Relaxed structures from a DFT study of CH3Cl adsorbed on Al/Sc-terminated Al3Sc(111)

They can include metastable forms and reference structures, such as a clean host or a free molecule. Learned potentials proposed many of the starting structures, and made any amorphous part.

A slab (Al48CClH3Sc16), relaxed in rev-vdW-DF2 with the first 32 atoms held:
69
Lattice="11.5808 0 0 -5.7904 10.0292 0 0 0 25" pbc="T T F"
Sc 0 0 6
Al 2.895 0 6
Sc 5.79 0 6
Al 8.686 0 6
Al -1.448 2.507 6
Al 1.448 2.507 6
Al 4.343 2.507 6
Al 7.238 2.507 6
Sc -2.895 5.015 6
Al 0 5.015 6
Sc 2.895 5.015 6
Al 5.79 5.015 6
Al -4.343 7.522 6
Al -1.448 7.522 6
Al 1.448 7.522 6
Al 4.343 7.522 6
Al 1.448 0.836 8.364
Al 4.343 0.836 8.364
Al 7.238 0.836 8.364
Al 10.133 0.836 8.364
Sc 0 3.343 8.364
Al 2.895 3.343 8.364
Sc 5.79 3.343 8.364
Al 8.686 3.343 8.364
Al -1.448 5.85 8.364
Al 1.448 5.85 8.364
Al 4.343 5.85 8.364
Al 7.238 5.85 8.364
Sc -2.895 8.358 8.364
Al 0 8.358 8.364
Sc 2.895 8.358 8.364
Al 5.79 8.358 8.364
Sc 2.891 1.674 10.715
Sc 8.684 1.677 10.713
Sc -0.005 6.684 10.71
Sc 5.784 6.689 10.717
Al -0.003 1.709 10.769
Al 5.79 1.695 10.788
Al -1.427 4.166 10.763
Al 1.414 4.162 10.769
Al 4.363 4.17 10.764
Al 7.202 4.164 10.773
Al -2.9 6.723 10.771
Al 2.89 6.726 10.774
Al -4.322 9.179 10.766
Al -1.468 9.184 10.786
Al 1.456 9.189 10.781
Al 4.308 9.179 10.771
Sc 11.578 0.002 13.056
Sc -2.896 5.016 13.054
Sc 2.891 5.019 13.056
Sc 5.786 0.006 13.172
Al -1.431 2.53 13.242
Al 7.23 2.53 13.24
Al 4.355 2.558 13.194
Al -0.011 4.991 13.242
Al 5.786 4.996 13.246
Al -4.33 7.535 13.246
Al -1.471 7.518 13.219
Al 1.469 7.527 13.21
Al -2.924 9.996 13.203
Al 2.907 10.004 13.203
Al 1.432 2.517 13.259
Al 4.326 7.533 13.26
Cl 5.92 0.214 15.861
H -0.343 7.971 16.401
H -1.835 8.987 16.361
C -0.796 8.921 16.701
H -0.702 9.101 17.776

A slab (Al48CClH3Sc16), relaxed in rev-vdW-DF2 with the first 32 atoms held:
69
Lattice="11.5808 0 0 -5.7904 10.0292 0 0 0 25" pbc="T T F"
Sc 0 0 6
Al 2.895 0 6
Sc 5.79 0 6
Al 8.686 0 6
Al -1.448 2.507 6
Al 1.448 2.507 6
Al 4.343 2.507 6
Al 7.238 2.507 6
Sc -2.895 5.015 6
Al 0 5.015 6
Sc 2.895 5.015 6
Al 5.79 5.015 6
Al -4.343 7.522 6
Al -1.448 7.522 6
Al 1.448 7.522 6
Al 4.343 7.522 6
Al 1.448 0.836 8.364
Al 4.343 0.836 8.364
Al 7.238 0.836 8.364
Al 10.133 0.836 8.364
Sc 0 3.343 8.364
Al 2.895 3.343 8.364
Sc 5.79 3.343 8.364
Al 8.686 3.343 8.364
Al -1.448 5.85 8.364
Al 1.448 5.85 8.364
Al 4.343 5.85 8.364
Al 7.238 5.85 8.364
Sc -2.895 8.358 8.364
Al 0 8.358 8.364
Sc 2.895 8.358 8.364
Al 5.79 8.358 8.364
Sc 2.891 1.674 10.715
Sc 8.685 1.677 10.71
Sc -0.006 6.685 10.713
Sc 5.784 6.69 10.717
Al -0.003 1.709 10.769
Al 5.789 1.694 10.786
Al -1.427 4.167 10.763
Al 1.414 4.163 10.768
Al 4.365 4.168 10.766
Al 7.203 4.165 10.771
Al -2.9 6.725 10.773
Al 2.89 6.724 10.772
Al -4.325 9.181 10.764
Al -1.468 9.182 10.789
Al 1.455 9.189 10.782
Al 4.305 9.178 10.774
Sc 11.574 0.002 13.056
Sc 2.891 5.016 13.056
Sc 8.684 5.015 13.054
Sc 5.783 0.002 13.173
Al -1.433 2.528 13.242
Al 4.357 2.549 13.203
Al 7.23 2.529 13.219
Al -0.011 4.989 13.242
Al 5.785 4.997 13.246
Al -4.328 7.536 13.246
Al -1.47 7.517 13.24
Al 1.474 7.525 13.206
Al -2.933 9.995 13.194
Al 2.902 10.008 13.209
Al 1.431 2.517 13.259
Al 4.324 7.531 13.26
Cl -0.107 9.809 15.863
H 5.658 2.115 16.342
H 7.322 1.418 16.422
C 6.272 1.283 16.701
H 6.151 1.116 17.776

A slab (Al48CClH3Sc16), relaxed in rev-vdW-DF2 with the first 32 atoms held:
69
Lattice="11.5808 0 0 -5.7904 10.0292 0 0 0 25" pbc="T T F"
Sc 0 0 6
Al 2.895 0 6
Sc 5.79 0 6
Al 8.686 0 6
Al -1.448 2.507 6
Al 1.448 2.507 6
Al 4.343 2.507 6
Al 7.238 2.507 6
Sc -2.895 5.015 6
Al 0 5.015 6
Sc 2.895 5.015 6
Al 5.79 5.015 6
Al -4.343 7.522 6
Al -1.448 7.522 6
Al 1.448 7.522 6
Al 4.343 7.522 6
Al 1.448 0.836 8.364
Al 4.343 0.836 8.364
Al 7.238 0.836 8.364
Al 10.133 0.836 8.364
Sc 0 3.343 8.364
Al 2.895 3.343 8.364
Sc 5.79 3.343 8.364
Al 8.686 3.343 8.364
Al -1.448 5.85 8.364
Al 1.448 5.85 8.364
Al 4.343 5.85 8.364
Al 7.238 5.85 8.364
Sc -2.895 8.358 8.364
Al 0 8.358 8.364
Sc 2.895 8.358 8.364
Al 5.79 8.358 8.364
Sc 2.89 1.674 10.714
Sc 8.684 1.677 10.712
Sc -0.005 6.684 10.709
Sc 5.784 6.689 10.717
Al -0.003 1.708 10.768
Al 5.79 1.695 10.789
Al -1.427 4.166 10.763
Al 1.414 4.162 10.769
Al 4.362 4.169 10.764
Al 7.202 4.163 10.773
Al -2.901 6.723 10.771
Al 2.89 6.726 10.774
Al -4.323 9.179 10.766
Al -1.468 9.184 10.787
Al 1.455 9.189 10.782
Al 4.308 9.179 10.772
Sc 11.577 0.002 13.056
Sc -2.897 5.015 13.054
Sc 2.89 5.019 13.056
Sc 5.785 0.005 13.174
Al -1.431 2.53 13.241
Al 7.231 2.528 13.239
Al 4.353 2.556 13.195
Al -0.011 4.991 13.241
Al 5.786 4.994 13.246
Al -4.33 7.535 13.246
Al -1.471 7.517 13.219
Al 1.469 7.526 13.208
Al -2.924 9.997 13.204
Al 2.905 10.005 13.207
Al 1.43 2.517 13.258
Al 4.325 7.534 13.26
Cl 5.934 0.193 15.864
H -1.927 9.142 16.346
H -0.529 8 16.408
C -0.902 8.988 16.698
H -0.805 9.164 17.774

A slab (Al48CClH3Sc16), relaxed in rev-vdW-DF2 with the first 32 atoms held:
69
Lattice="11.5808 0 0 -5.7904 10.0292 0 0 0 25" pbc="T T F"
Sc 0 0 6
Al 2.895 0 6
Sc 5.79 0 6
Al 8.686 0 6
Al -1.448 2.507 6
Al 1.448 2.507 6
Al 4.343 2.507 6
Al 7.238 2.507 6
Sc -2.895 5.015 6
Al 0 5.015 6
Sc 2.895 5.015 6
Al 5.79 5.015 6
Al -4.343 7.522 6
Al -1.448 7.522 6
Al 1.448 7.522 6
Al 4.343 7.522 6
Al 1.448 0.836 8.364
Al 4.343 0.836 8.364
Al 7.238 0.836 8.364
Al 10.133 0.836 8.364
Sc 0 3.343 8.364
Al 2.895 3.343 8.364
Sc 5.79 3.343 8.364
Al 8.686 3.343 8.364
Al -1.448 5.85 8.364
Al 1.448 5.85 8.364
Al 4.343 5.85 8.364
Al 7.238 5.85 8.364
Sc -2.895 8.358 8.364
Al 0 8.358 8.364
Sc 2.895 8.358 8.364
Al 5.79 8.358 8.364
Sc 2.895 1.677 10.711
Sc 8.68 1.674 10.712
Sc -0.007 6.689 10.718
Sc 5.785 6.685 10.71
Al 0 1.694 10.79
Al 5.787 1.708 10.768
Al -1.428 4.168 10.764
Al 1.412 4.163 10.773
Al 4.363 4.166 10.763
Al 7.204 4.162 10.768
Al -2.901 6.726 10.773
Al 2.89 6.723 10.771
Al -4.335 9.19 10.784
Al -1.483 9.179 10.772
Al 1.468 9.179 10.766
Al 4.322 9.184 10.788
Sc 5.787 0.002 13.056
Sc 2.894 5.015 13.054
Sc 8.681 5.018 13.056
Sc 11.575 0.004 13.176
Al 1.443 2.528 13.237
Al 4.36 2.529 13.24
Al -1.439 2.554 13.194
Al -0.005 4.992 13.246
Al 5.779 4.99 13.241
Al -4.319 7.525 13.206
Al 1.46 7.536 13.246
Al 4.319 7.517 13.222
Al -2.887 10.008 13.213
Al 2.867 10 13.204
Al 7.221 2.516 13.257
Al -1.465 7.534 13.261
Cl 0.17 0.182 15.866
H 4.916 8.141 16.423
H 3.736 9.506 16.359
C 4.721 9.18 16.709
H 4.851 9.342 17.783

A slab (Al48CClH3Sc16), relaxed in rev-vdW-DF2 with the first 32 atoms held:
69
Lattice="11.5808 0 0 -5.7904 10.0292 0 0 0 25" pbc="T T F"
Sc 0 0 6
Al 2.895 0 6
Sc 5.79 0 6
Al 8.686 0 6
Al -1.448 2.507 6
Al 1.448 2.507 6
Al 4.343 2.507 6
Al 7.238 2.507 6
Sc -2.895 5.015 6
Al 0 5.015 6
Sc 2.895 5.015 6
Al 5.79 5.015 6
Al -4.343 7.522 6
Al -1.448 7.522 6
Al 1.448 7.522 6
Al 4.343 7.522 6
Al 1.448 0.836 8.364
Al 4.343 0.836 8.364
Al 7.238 0.836 8.364
Al 10.133 0.836 8.364
Sc 0 3.343 8.364
Al 2.895 3.343 8.364
Sc 5.79 3.343 8.364
Al 8.686 3.343 8.364
Al -1.448 5.85 8.364
Al 1.448 5.85 8.364
Al 4.343 5.85 8.364
Al 7.238 5.85 8.364
Sc -2.895 8.358 8.364
Al 0 8.358 8.364
Sc 2.895 8.358 8.364
Al 5.79 8.358 8.364
Sc 2.892 1.673 10.728
Sc 8.681 1.674 10.72
Sc -0.004 6.689 10.72
Sc 5.786 6.689 10.722
Al -0.004 1.709 10.774
Al 5.787 1.706 10.767
Al -1.428 4.168 10.768
Al 1.413 4.163 10.773
Al 4.362 4.168 10.766
Al 7.204 4.164 10.773
Al -2.899 6.723 10.773
Al 2.891 6.722 10.772
Al -4.324 9.182 10.766
Al -1.479 9.179 10.767
Al 1.468 9.181 10.766
Al 4.31 9.179 10.772
Sc 5.786 0.002 13.057
Sc 11.574 0.002 13.059
Sc 2.89 5.019 13.059
Sc 8.681 5.017 13.06
Al -1.432 2.528 13.242
Al 4.363 2.537 13.233
Al 7.219 2.519 13.247
Al -0.01 4.99 13.242
Al 5.78 4.99 13.243
Al -4.327 7.543 13.243
Al -1.467 7.533 13.249
Al 1.463 7.544 13.243
Al -2.911 9.996 13.23
Al 2.884 10.005 13.242
Al 1.425 2.521 13.259
Al 4.323 7.533 13.257
H 6.134 0.863 15.91
H -0.643 9.367 15.914
C 5.408 0.252 16.467
Cl 3.915 1.22 16.689
H 0.021 10.025 17.452
